Relaxed structures: P63/mmc NiSb(10-11) on F-43m ErNiSb(110)

6 cells of NiSb(10-11) on 5 of ErNiSb(110), with [1-210] along [1-1-2]; the film is strained by −0.2% and −3.7% in the plane and +2.0% along its normal. The learned potential PET-MAD placed the film on the substrate, for up to three pairs of terminations. DFT then relaxed up to 6 Å on each side of the interface, with the rest of the substrate held and the rest of the film rigid, and the same atoms of each slab alone.

The interface (50 Er, 110 Ni and 110 Sb atoms), relaxed in r2SCAN+rVV10:
270
Lattice="4.4206 6.2516 0 -13.2617 12.5032 0 0 0 50.4" pbc="T T F"
Er -2.213 3.178 7.726
Er 2.207 3.178 7.726
Sb -6.631 6.313 7.671
Sb -2.211 6.313 7.671
Sb 2.21 6.313 7.671
Er -6.634 9.43 7.726
Er -2.213 9.43 7.726
Sb -11.052 12.565 7.671
Sb -6.631 12.565 7.671
Er -6.634 15.682 7.726
Ni -0.003 1.495 7.923
Ni -4.424 7.746 7.923
Ni -0.004 7.746 7.923
Ni -8.845 13.998 7.923
Ni -4.424 13.998 7.923
Er 0 0.001 9.997
Sb -0.002 3.139 9.973
Ni -2.211 4.662 9.992
Ni 2.21 4.662 9.992
Er -4.42 6.253 9.997
Er 0 6.253 9.997
Sb -8.843 9.39 9.973
Sb -4.423 9.39 9.973
Sb -0.002 9.39 9.973
Ni -11.052 10.914 9.992
Ni -6.631 10.914 9.992
Ni -2.211 10.914 9.992
Er -8.841 12.504 9.997
Er -4.42 12.504 9.997
Sb -8.843 15.642 9.973
Ni 0 1.563 12.236
Er -2.21 3.126 12.236
Er 2.21 3.126 12.236
Sb -6.631 6.252 12.236
Sb -2.21 6.252 12.236
Sb 2.21 6.252 12.236
Ni -4.421 7.814 12.236
Ni 0 7.815 12.236
Er -6.631 9.377 12.236
Er -2.21 9.377 12.236
Sb -11.051 12.503 12.236
Sb -6.631 12.503 12.236
Ni -8.841 14.066 12.236
Ni -4.421 14.066 12.236
Er -6.631 15.629 12.236
Er 0 0 14.447
Sb 0 3.126 14.447
Ni -2.21 4.689 14.447
Ni 2.21 4.689 14.447
Er -4.421 6.252 14.447
Er 0 6.252 14.447
Sb -8.841 9.377 14.447
Sb -4.421 9.377 14.447
Sb 0 9.377 14.447
Ni -11.051 10.94 14.447
Ni -6.631 10.94 14.447
Ni -2.21 10.94 14.447
Er -8.841 12.503 14.447
Er -4.421 12.503 14.447
Sb -8.841 15.629 14.447
Ni 0 1.563 16.657
Er -2.21 3.126 16.657
Er 2.21 3.126 16.657
Sb -6.631 6.252 16.657
Sb -2.21 6.252 16.657
Sb 2.21 6.252 16.657
Ni -4.421 7.814 16.657
Ni 0 7.815 16.657
Er -6.631 9.377 16.657
Er -2.21 9.377 16.657
Sb -11.051 12.503 16.657
Sb -6.631 12.503 16.657
Ni -8.841 14.066 16.657
Ni -4.421 14.066 16.657
Er -6.631 15.629 16.657
Er 0 0 18.867
Sb 0 3.126 18.867
Ni -2.21 4.689 18.867
Ni 2.21 4.689 18.867
Er -4.421 6.252 18.867
Er 0 6.252 18.867
Sb -8.841 9.377 18.867
Sb -4.421 9.377 18.867
Sb 0 9.377 18.867
Ni -11.051 10.94 18.867
Ni -6.631 10.94 18.867
Ni -2.21 10.94 18.867
Er -8.841 12.503 18.867
Er -4.421 12.503 18.867
Sb -8.841 15.629 18.867
Ni 0 1.563 21.078
Er -2.21 3.126 21.078
Er 2.21 3.126 21.078
Sb -6.631 6.252 21.078
Sb -2.21 6.252 21.078
Sb 2.21 6.252 21.078
Ni -4.421 7.814 21.078
Ni 0 7.815 21.078
Er -6.631 9.377 21.078
Er -2.21 9.377 21.078
Sb -11.051 12.503 21.078
Sb -6.631 12.503 21.078
Ni -8.841 14.066 21.078
Ni -4.421 14.066 21.078
Er -6.631 15.629 21.078
Sb -0.002 3.116 23.285
Ni -2.216 4.681 23.291
Ni 2.21 4.7 23.279
Er -4.424 6.236 23.293
Er -0.007 6.235 23.313
Er 4.414 6.248 23.298
Sb -8.855 9.381 23.288
Sb -4.435 9.365 23.278
Sb 0.004 9.359 23.259
Ni -11.049 10.945 23.3
Ni -2.211 10.945 23.265
Ni -6.635 10.952 23.285
Er -8.851 12.511 23.323
Er -4.419 12.505 23.314
Sb -8.813 15.628 23.284
Er -2.183 9.321 25.404
Ni -0.014 1.564 25.486
Er -2.255 3.091 25.48
Sb -6.612 6.252 25.535
Ni -4.438 7.758 25.497
Ni -0.014 7.764 25.516
Er -6.668 9.381 25.479
Sb -6.625 12.526 25.542
Ni -4.42 14.037 25.518
Ni -8.822 14.077 25.521
Er -10.992 15.639 25.454
Sb -2.25 6.211 25.562
Sb 2.202 6.258 25.558
Sb -11.114 12.539 25.551
Er -6.603 15.675 25.556
Sb 0.097 3.257 27.429
Sb -4.38 9.471 27.453
Ni -2.215 10.902 27.535
Sb -0.053 9.495 27.626
Ni 2.21 4.759 27.705
Ni -6.573 10.895 27.683
Ni -11.242 11.074 27.673
Er -8.843 12.51 27.748
Sb -8.844 15.735 27.669
Ni -2.182 4.567 27.759
Sb -8.751 9.425 27.772
Er -4.425 12.533 27.811
Er -0.121 6.311 27.854
Er -0.194 0.212 27.986
Er -4.388 6.341 27.975
Ni 1.798 6.528 29.624
Ni -10.002 10.66 29.57
Ni -7.866 14.184 29.552
Ni -0.704 3.374 29.673
Ni -4.158 8.695 29.728
Ni -2.054 11.878 29.695
Sb -6.015 10.276 30.218
Sb -2.362 5.051 30.304
Sb -0.031 8.088 30.427
Sb -11.783 12.133 30.457
Sb -3.744 13.359 30.622
Sb -9.728 15.321 30.649
Ni -6.167 12.721 30.709
Ni 1.168 2.154 30.903
Ni 3.438 5.295 30.898
Ni -2.412 7.469 30.912
Ni -0.265 10.631 30.927
Sb 0.938 4.7 30.995
Ni -8.298 9.608 30.995
Sb -8.61 12.152 31.029
Sb -1.226 1.55 31.186
Sb -4.899 6.879 31.157
Sb -2.665 9.985 31.161
Sb -6.307 15.212 31.208
Ni -2.995 3.069 32.184
Ni -0.817 6.138 32.236
Ni -4.495 11.409 32.205
Ni -6.685 8.294 32.288
Ni -10.415 13.43 32.299
Ni -8.161 16.583 32.275
Sb -6.266 12.773 33.407
Sb 1.089 2.358 33.479
Sb 3.31 5.48 33.475
Sb -2.57 7.58 33.47
Sb -8.46 9.672 33.517
Sb -0.352 10.697 33.49
Ni 0.851 4.922 33.705
Ni -5.034 7.026 33.745
Ni -2.824 10.153 33.748
Ni -8.713 12.222 33.713
Ni -1.381 1.803 33.762
Ni -6.508 15.335 33.763
Sb -1.592 4.357 33.938
Sb 0.606 7.479 33.917
Sb -5.265 9.602 33.939
Sb -11.164 11.639 33.982
Sb -3.062 12.698 33.964
Sb -8.969 14.772 33.957
Ni 0.327 0.549 35.16
Ni 2.537 3.674 35.16
Ni -3.357 5.758 35.16
Ni -1.147 8.884 35.16
Ni -7.041 10.968 35.16
Ni -4.831 14.094 35.16
Sb -1.465 1.932 36.341
Sb 0.745 5.058 36.341
Sb -5.148 7.142 36.341
Sb -2.938 10.268 36.341
Sb -8.832 12.351 36.341
Sb -6.622 15.477 36.341
Ni -1.696 4.494 36.599
Ni 0.514 7.62 36.599
Ni -5.38 9.704 36.599
Ni -11.274 11.787 36.599
Ni -3.17 12.829 36.599
Ni -9.063 14.913 36.599
Sb -4.138 3.93 36.857
Sb -1.928 7.056 36.857
Sb -7.822 9.14 36.857
Sb -5.612 12.266 36.857
Sb -11.506 14.35 36.857
Sb -9.296 17.476 36.857
Ni -0.038 3.238 38.016
Ni 2.172 6.364 38.016
Ni -3.722 8.447 38.016
Ni -9.616 10.531 38.016
Ni -1.512 11.573 38.016
Ni -7.406 13.657 38.016
Sb -1.822 4.625 39.238
Sb 0.388 7.75 39.238
Sb -5.506 9.834 39.238
Sb -11.4 11.918 39.238
Sb -3.296 12.96 39.238
Sb -9.19 15.044 39.238
Ni -4.277 4.072 39.474
Ni -2.067 7.198 39.474
Ni -7.961 9.282 39.474
Ni -5.751 12.408 39.474
Ni -11.645 14.492 39.474
Ni -9.434 17.617 39.474
Sb -0.817 1.414 39.679
Sb 1.393 4.539 39.679
Sb -4.501 6.623 39.679
Sb -2.291 9.749 39.679
Sb -8.184 11.833 39.679
Sb -5.974 14.959 39.679
Ni -2.617 2.812 40.898
Ni -0.407 5.937 40.898
Ni -6.301 8.021 40.898
Ni -4.091 11.147 40.898
Ni -9.985 13.231 40.898
Ni -7.775 16.357 40.898
Ni -0.876 1.538 42.134
Sb 1.53 2.168 42.134
Sb -4.364 4.252 42.134
Ni 1.335 4.664 42.134
Sb 3.741 5.294 42.134
Ni -4.559 6.748 42.134
Sb -2.153 7.378 42.134
Sb -8.047 9.461 42.134
Ni -2.349 9.874 42.134
Ni -8.243 11.957 42.134
Sb -5.837 12.587 42.134
Ni -6.033 15.083 42.134
Sb -1.11 4.054 42.653
Sb 1.1 7.18 42.653
Sb -4.794 9.264 42.653
Sb -10.688 11.348 42.653
Sb -2.583 12.39 42.653
Sb -8.478 14.473 42.653

The strained slab of P63/mmc NiSb(10-11) alone (60 Ni and 60 Sb atoms), relaxed in r2SCAN+rVV10:
120
Lattice="4.4206 6.2516 0 -13.2617 12.5032 0 0 0 26.88" pbc="T T F"
Ni -0.543 3.476 6.952
Ni 1.667 6.602 6.952
Ni -4.226 8.687 6.952
Ni -10.122 10.769 6.952
Ni -2.018 11.81 6.952
Ni -7.91 13.896 6.952
Sb -2.335 4.937 7.7
Sb -0.125 8.063 7.7
Sb -6.019 10.147 7.7
Sb -11.913 12.231 7.7
Sb -3.809 13.273 7.7
Sb -9.703 15.357 7.699
Ni 1.185 2.22 8.248
Ni 3.395 5.346 8.248
Ni -2.499 7.429 8.248
Ni -8.393 9.513 8.248
Ni -0.288 10.555 8.248
Ni -6.183 12.639 8.249
Sb -1.26 1.632 8.343
Sb 0.95 4.758 8.343
Sb -4.945 6.842 8.341
Sb -2.733 9.967 8.344
Sb -8.628 12.052 8.342
Sb -6.418 15.177 8.344
Ni -3.04 3.025 9.532
Ni -0.83 6.151 9.532
Ni -6.724 8.234 9.532
Ni -4.513 11.36 9.532
Ni -10.408 13.444 9.532
Ni -8.197 16.57 9.532
Sb 1.092 2.333 10.755
Sb 3.302 5.458 10.756
Sb -2.592 7.542 10.756
Sb -8.486 9.626 10.756
Sb -0.381 10.668 10.756
Sb -6.275 12.752 10.756
Ni -1.365 1.777 10.965
Ni 0.845 4.902 10.965
Ni -5.049 6.986 10.964
Ni -2.839 10.112 10.966
Ni -8.733 12.196 10.965
Ni -6.522 15.322 10.966
Sb -1.614 4.342 11.188
Sb 0.597 7.467 11.188
Sb -5.298 9.551 11.188
Sb -11.191 11.635 11.188
Sb -3.087 12.677 11.188
Sb -8.981 14.761 11.188
Ni 0.298 0.525 12.41
Ni 2.508 3.65 12.41
Ni -3.386 5.734 12.41
Ni -1.176 8.86 12.41
Ni -7.07 10.944 12.41
Ni -4.86 14.07 12.41
Sb -1.494 1.908 13.592
Sb 0.717 5.034 13.592
Sb -5.177 7.118 13.592
Sb -2.967 10.243 13.592
Sb -8.861 12.327 13.592
Sb -6.651 15.453 13.592
Ni -1.725 4.47 13.85
Ni 0.485 7.596 13.85
Ni -5.409 9.679 13.85
Ni -11.303 11.763 13.85
Ni -3.198 12.805 13.85
Ni -9.092 14.889 13.85
Sb -1.957 7.032 14.107
Sb -7.851 9.116 14.107
Sb 0.253 10.158 14.107
Sb -5.641 12.242 14.107
Sb -11.535 14.326 14.107
Sb -9.324 17.451 14.107
Ni -0.067 3.214 15.267
Ni 2.143 6.339 15.267
Ni -3.751 8.423 15.267
Ni -9.645 10.507 15.267
Ni -1.541 11.549 15.267
Ni -7.435 13.633 15.267
Sb -1.851 4.601 16.489
Sb 0.359 7.726 16.489
Sb -5.535 9.81 16.489
Sb -11.429 11.894 16.489
Sb -3.325 12.936 16.489
Sb -9.219 15.02 16.489
Ni -2.096 7.174 16.725
Ni -7.99 9.258 16.725
Ni 0.115 10.3 16.725
Ni -5.779 12.384 16.725
Ni -11.674 14.467 16.725
Ni -9.463 17.593 16.725
Sb -0.846 1.389 16.93
Sb 1.364 4.515 16.93
Sb -4.53 6.599 16.93
Sb -2.319 9.725 16.93
Sb -8.213 11.809 16.93
Sb -6.003 14.935 16.93
Ni -2.646 2.787 18.149
Ni -0.436 5.913 18.149
Ni -6.33 7.997 18.149
Ni -4.12 11.123 18.149
Ni -10.014 13.207 18.149
Ni -7.804 16.332 18.149
Ni -0.905 1.514 19.385
Sb 1.501 2.144 19.385
Sb -4.392 4.228 19.385
Ni 1.306 4.64 19.385
Sb 3.712 5.27 19.385
Ni -4.588 6.724 19.385
Sb -2.182 7.353 19.385
Sb -8.076 9.437 19.385
Ni -2.378 9.85 19.385
Ni -8.272 11.933 19.385
Sb -5.866 12.563 19.385
Ni -6.062 15.059 19.385
Sb -1.139 4.03 19.904
Sb 1.071 7.156 19.904
Sb -4.823 9.24 19.904
Sb -10.717 11.324 19.904
Sb -2.612 12.366 19.904
Sb -8.506 14.449 19.904

The interface (50 Er, 110 Ni and 110 Sb atoms), relaxed in r2SCAN+rVV10:
270
Lattice="4.4206 6.2516 0 -13.2617 12.5032 0 0 0 50.4" pbc="T T F"
Er -2.213 3.178 7.541
Er 2.207 3.178 7.541
Sb -6.631 6.313 7.485
Sb -2.211 6.313 7.485
Sb 2.21 6.313 7.485
Er -6.634 9.43 7.541
Er -2.213 9.43 7.541
Sb -11.052 12.565 7.485
Sb -6.631 12.565 7.485
Er -6.634 15.682 7.541
Ni -0.003 1.495 7.737
Ni -4.424 7.746 7.737
Ni -0.004 7.746 7.737
Ni -8.845 13.998 7.737
Ni -4.424 13.998 7.737
Er 0 0.001 9.811
Sb -0.002 3.139 9.787
Ni -2.211 4.662 9.806
Ni 2.21 4.662 9.806
Er -4.42 6.253 9.811
Er 0 6.253 9.811
Sb -8.843 9.39 9.787
Sb -4.423 9.39 9.787
Sb -0.002 9.39 9.787
Ni -11.052 10.914 9.806
Ni -6.631 10.914 9.806
Ni -2.211 10.914 9.806
Er -8.841 12.504 9.811
Er -4.42 12.504 9.811
Sb -8.843 15.642 9.787
Ni 0 1.563 12.051
Er -2.21 3.126 12.051
Er 2.21 3.126 12.051
Sb -6.631 6.252 12.051
Sb -2.21 6.252 12.051
Sb 2.21 6.252 12.051
Ni -4.421 7.814 12.051
Ni 0 7.815 12.051
Er -6.631 9.377 12.051
Er -2.21 9.377 12.051
Sb -11.051 12.503 12.051
Sb -6.631 12.503 12.051
Ni -8.841 14.066 12.051
Ni -4.421 14.066 12.051
Er -6.631 15.629 12.051
Er 0 0 14.261
Sb 0 3.126 14.261
Ni -2.21 4.689 14.261
Ni 2.21 4.689 14.261
Er -4.421 6.252 14.261
Er 0 6.252 14.261
Sb -8.841 9.377 14.261
Sb -4.421 9.377 14.261
Sb 0 9.377 14.261
Ni -11.051 10.94 14.261
Ni -6.631 10.94 14.261
Ni -2.21 10.94 14.261
Er -8.841 12.503 14.261
Er -4.421 12.503 14.261
Sb -8.841 15.629 14.261
Ni 0 1.563 16.471
Er -2.21 3.126 16.471
Er 2.21 3.126 16.471
Sb -6.631 6.252 16.471
Sb -2.21 6.252 16.471
Sb 2.21 6.252 16.471
Ni -4.421 7.814 16.471
Ni 0 7.815 16.471
Er -6.631 9.377 16.471
Er -2.21 9.377 16.471
Sb -11.051 12.503 16.471
Sb -6.631 12.503 16.471
Ni -8.841 14.066 16.471
Ni -4.421 14.066 16.471
Er -6.631 15.629 16.471
Er 0 0 18.681
Sb 0 3.126 18.681
Ni -2.21 4.689 18.681
Ni 2.21 4.689 18.681
Er -4.421 6.252 18.681
Er 0 6.252 18.681
Sb -8.841 9.377 18.681
Sb -4.421 9.377 18.681
Sb 0 9.377 18.681
Ni -11.051 10.94 18.681
Ni -6.631 10.94 18.681
Ni -2.21 10.94 18.681
Er -8.841 12.503 18.681
Er -4.421 12.503 18.681
Sb -8.841 15.629 18.681
Ni 0 1.563 20.892
Er -2.21 3.126 20.892
Er 2.21 3.126 20.892
Sb -6.631 6.252 20.892
Sb -2.21 6.252 20.892
Sb 2.21 6.252 20.892
Ni -4.421 7.814 20.892
Ni 0 7.815 20.892
Er -6.631 9.377 20.892
Er -2.21 9.377 20.892
Sb -11.051 12.503 20.892
Sb -6.631 12.503 20.892
Ni -8.841 14.066 20.892
Ni -4.421 14.066 20.892
Er -6.631 15.629 20.892
Sb -0.013 3.114 23.108
Ni -2.197 4.688 23.097
Ni 2.217 4.68 23.098
Er 0.029 6.245 23.104
Er 4.403 6.242 23.091
Er -4.421 6.251 23.113
Sb -8.849 9.366 23.123
Sb -4.412 9.38 23.088
Sb 0.02 9.371 23.12
Ni -11.049 10.926 23.073
Ni -6.625 10.938 23.103
Ni -2.21 10.949 23.108
Er -8.814 12.49 23.095
Er -4.44 12.502 23.121
Sb -8.818 15.617 23.099
Sb -11.059 12.548 25.204
Ni -0.02 1.517 25.319
Sb -2.162 6.295 25.277
Ni -4.416 7.82 25.301
Ni 0.043 7.763 25.311
Er -6.57 9.396 25.298
Er -2.212 9.397 25.311
Sb -2.251 12.515 25.336
Ni -8.815 14.045 25.294
Ni -4.428 14.05 25.338
Er -11.028 15.61 25.262
Er -2.179 3.175 25.376
Sb 2.246 6.237 25.38
Sb -6.647 12.528 25.402
Er -6.651 15.689 25.375
Sb -8.767 9.421 27.337
Sb 0.091 3.092 27.434
Er -4.393 6.157 27.37
Sb 0.023 9.292 27.445
Ni 2.329 4.582 27.457
Ni -6.7 10.989 27.501
Sb -8.856 15.44 27.507
Er 0.011 6.124 27.639
Sb -4.429 9.446 27.566
Ni -2.171 10.915 27.557
Er -9.155 12.399 27.598
Er -8.665 18.533 27.565
Er -4.369 12.553 27.729
Ni -2.14 4.081 28.158
Ni -6.665 16.389 28.363
Sb 2.086 4.672 29.927
Sb -1.646 9.832 29.883
Sb -7.347 11.79 29.885
Sb -0.139 1.457 30.039
Sb -5.292 14.924 30.026
Ni -6.279 6.045 30.109
Sb -3.751 6.561 30.14
Ni -7.793 14.441 30.065
Ni -0.402 4.027 30.168
Ni -4.056 9.109 30.194
Ni -9.892 11.275 30.302
Ni 1.872 7.135 30.432
Sb -10.171 13.762 30.437
Sb -2.814 3.347 30.466
Sb -6.452 8.501 30.485
Sb -7.896 16.958 30.489
Sb -0.543 6.538 30.552
Sb -4.24 11.615 30.626
Ni 1.382 2.742 31.584
Ni -8.18 9.95 31.623
Ni -4.548 4.72 31.686
Ni 3.567 5.779 31.712
Ni -2.341 7.916 31.69
Ni -6.071 13.058 31.695
Sb -7.841 14.516 32.748
Sb -0.448 4.098 32.792
Sb -6.349 6.161 32.778
Sb -4.14 9.271 32.845
Sb -9.992 11.379 32.837
Sb 1.783 7.198 32.924
Ni -2.869 3.507 33.14
Ni -0.669 6.645 33.127
Ni -6.58 8.694 33.126
Ni -10.257 13.929 33.093
Ni -8.023 17.07 33.128
Ni -4.366 11.843 33.154
Sb 0.579 0.88 33.352
Sb 2.78 3.972 33.377
Sb -3.125 6.062 33.385
Sb -0.916 9.207 33.376
Sb -6.822 11.256 33.39
Sb -4.615 14.403 33.357
Ni 0.979 5.361 34.545
Ni -8.593 12.686 34.542
Ni -6.395 15.799 34.542
Ni -1.204 2.273 34.556
Ni -4.914 7.448 34.55
Ni -2.708 10.586 34.566
Sb -3.025 3.658 35.724
Sb -0.814 6.784 35.724
Sb -6.708 8.868 35.724
Sb -4.498 11.994 35.724
Sb -10.392 14.078 35.724
Sb -8.182 17.203 35.724
Ni 0.428 1.01 35.982
Ni 2.638 4.136 35.982
Ni -3.256 6.22 35.982
Ni -1.046 9.346 35.982
Ni -6.94 11.43 35.982
Ni -4.729 14.556 35.982
Sb 0.196 3.573 36.24
Sb -5.698 5.657 36.24
Sb 2.406 6.699 36.24
Sb -3.488 8.782 36.24
Sb -9.382 10.866 36.24
Sb -7.172 13.992 36.24
Ni -1.595 4.955 37.423
Ni 0.615 8.081 37.423
Ni -5.279 10.165 37.423
Ni -11.173 12.248 37.423
Ni -3.069 13.29 37.423
Ni -8.963 15.374 37.423
Sb 0.307 1.14 38.613
Sb 2.517 4.266 38.613
Sb -3.377 6.35 38.613
Sb -1.166 9.475 38.613
Sb -7.06 11.559 38.613
Sb -4.85 14.685 38.613
Ni 0.073 3.697 38.85
Ni -5.821 5.781 38.85
Ni 2.284 6.823 38.85
Ni -3.61 8.907 38.85
Ni -9.504 10.991 38.85
Ni -7.294 14.117 38.85
Sb -2.384 3.144 39.068
Sb -0.173 6.269 39.068
Sb -6.067 8.353 39.068
Sb -3.857 11.479 39.068
Sb -9.751 13.563 39.068
Sb -7.541 16.689 39.068
Ni 1.735 2.451 40.289
Ni -4.159 4.535 40.289
Ni 3.946 5.577 40.289
Ni -1.948 7.661 40.289
Ni -7.842 9.745 40.289
Ni -5.632 12.871 40.289
Sb -0.058 3.856 41.463
Sb -5.952 5.94 41.463
Sb 2.153 6.982 41.463
Sb -3.741 9.066 41.463
Sb -9.635 11.15 41.463
Sb -7.425 14.275 41.463
Ni -2.5 3.268 41.596
Ni -0.29 6.394 41.596
Ni -6.184 8.478 41.596
Ni -3.974 11.604 41.596
Ni -9.868 13.688 41.596
Ni -7.657 16.814 41.596
Sb -2.653 5.749 42.117
Sb -0.443 8.875 42.117
Sb -6.337 10.959 42.117
Sb -12.231 13.043 42.117
Sb -4.126 14.084 42.117
Sb -10.02 16.168 42.117
Ni -0.751 1.993 42.857
Ni 1.459 5.119 42.857
Ni -4.435 7.203 42.857
Ni -2.225 10.329 42.857
Ni -8.119 12.413 42.857
Ni -5.909 15.538 42.857

The strained slab of P63/mmc NiSb(10-11) alone (60 Ni and 60 Sb atoms), relaxed in r2SCAN+rVV10:
120
Lattice="4.4206 6.2516 0 -13.2617 12.5032 0 0 0 26.88" pbc="T T F"
Sb -0.213 1.454 7.001
Sb 1.997 4.58 7.001
Sb -3.897 6.664 7.001
Sb -1.686 9.79 7.001
Sb -7.58 11.873 7.001
Sb -5.37 14.999 7.001
Sb -2.814 3.337 7.475
Ni -0.418 3.967 7.519
Ni -6.312 6.051 7.519
Sb -0.603 6.463 7.475
Ni 1.793 7.093 7.519
Sb -6.497 8.546 7.475
Ni -4.102 9.177 7.519
Ni -9.996 11.261 7.519
Sb -4.287 11.672 7.474
Sb -10.181 13.756 7.475
Ni -7.785 14.387 7.519
Sb -7.971 16.882 7.475
Ni 1.348 2.659 8.706
Ni -4.546 4.743 8.706
Ni 3.558 5.785 8.706
Ni -2.336 7.869 8.706
Ni -8.23 9.953 8.706
Ni -6.019 13.078 8.706
Sb -0.428 4.052 9.963
Sb -6.322 6.135 9.963
Sb 1.782 7.177 9.963
Sb -4.112 9.261 9.963
Sb -10.006 11.345 9.963
Sb -7.795 14.471 9.963
Ni -2.865 3.48 10.14
Ni -0.655 6.606 10.14
Ni -6.549 8.69 10.14
Ni -4.339 11.816 10.139
Ni -10.233 13.899 10.14
Ni -8.023 17.025 10.14
Sb 0.568 0.845 10.362
Sb 2.778 3.971 10.362
Sb -3.116 6.055 10.362
Sb -0.906 9.181 10.362
Sb -6.8 11.264 10.362
Sb -4.589 14.39 10.362
Ni -1.201 2.223 11.622
Ni 1.009 5.348 11.622
Ni -4.885 7.432 11.622
Ni -2.675 10.558 11.622
Ni -8.569 12.642 11.622
Ni -6.359 15.768 11.622
Sb -2.998 3.626 12.771
Sb -0.787 6.752 12.771
Sb -6.681 8.835 12.771
Sb -4.471 11.961 12.771
Sb -10.365 14.045 12.771
Sb -8.155 17.171 12.771
Ni 0.455 0.978 13.03
Ni 2.665 4.104 13.03
Ni -3.229 6.188 13.03
Ni -1.018 9.313 13.03
Ni -6.913 11.397 13.03
Ni -4.702 14.523 13.03
Sb 0.223 3.54 13.287
Sb -5.671 5.624 13.287
Sb 2.433 6.666 13.287
Sb -3.461 8.75 13.287
Sb -9.355 10.834 13.287
Sb -7.145 13.96 13.287
Ni -1.568 4.923 14.471
Ni 0.642 8.048 14.471
Ni -5.252 10.132 14.471
Ni -11.146 12.216 14.471
Ni -3.042 13.258 14.471
Ni -8.936 15.342 14.471
Sb 0.334 1.107 15.66
Sb 2.544 4.233 15.66
Sb -3.35 6.317 15.66
Sb -1.139 9.443 15.66
Sb -7.033 11.527 15.66
Sb -4.823 14.653 15.66
Ni 0.1 3.665 15.898
Ni -5.794 5.749 15.898
Ni 2.311 6.791 15.898
Ni -3.583 8.874 15.898
Ni -9.477 10.958 15.898
Ni -7.267 14.084 15.898
Sb -2.357 3.111 16.115
Sb -0.146 6.237 16.115
Sb -6.04 8.321 16.115
Sb -3.83 11.447 16.115
Sb -9.724 13.53 16.115
Sb -7.514 16.656 16.115
Ni -4.132 4.503 17.336
Ni -1.921 7.628 17.336
Ni -7.816 9.712 17.336
Ni -5.605 12.838 17.336
Ni -11.499 14.922 17.336
Ni -9.289 18.048 17.336
Sb -0.031 3.824 18.51
Sb -5.925 5.907 18.51
Sb 2.18 6.949 18.51
Sb -3.714 9.033 18.51
Sb -9.608 11.117 18.51
Sb -7.398 14.243 18.51
Ni -2.473 3.236 18.643
Ni -0.263 6.362 18.643
Ni -6.157 8.445 18.643
Ni -3.947 11.571 18.643
Ni -9.841 13.655 18.643
Ni -7.63 16.781 18.643
Sb -2.626 5.716 19.164
Sb -0.416 8.842 19.164
Sb -6.31 10.926 19.164
Sb -12.204 13.01 19.164
Sb -4.099 14.052 19.164
Sb -9.993 16.136 19.164
Ni -0.724 1.961 19.904
Ni 1.486 5.087 19.904
Ni -4.408 7.17 19.904
Ni -2.198 10.296 19.904
Ni -8.092 12.38 19.904
Ni -5.882 15.506 19.904
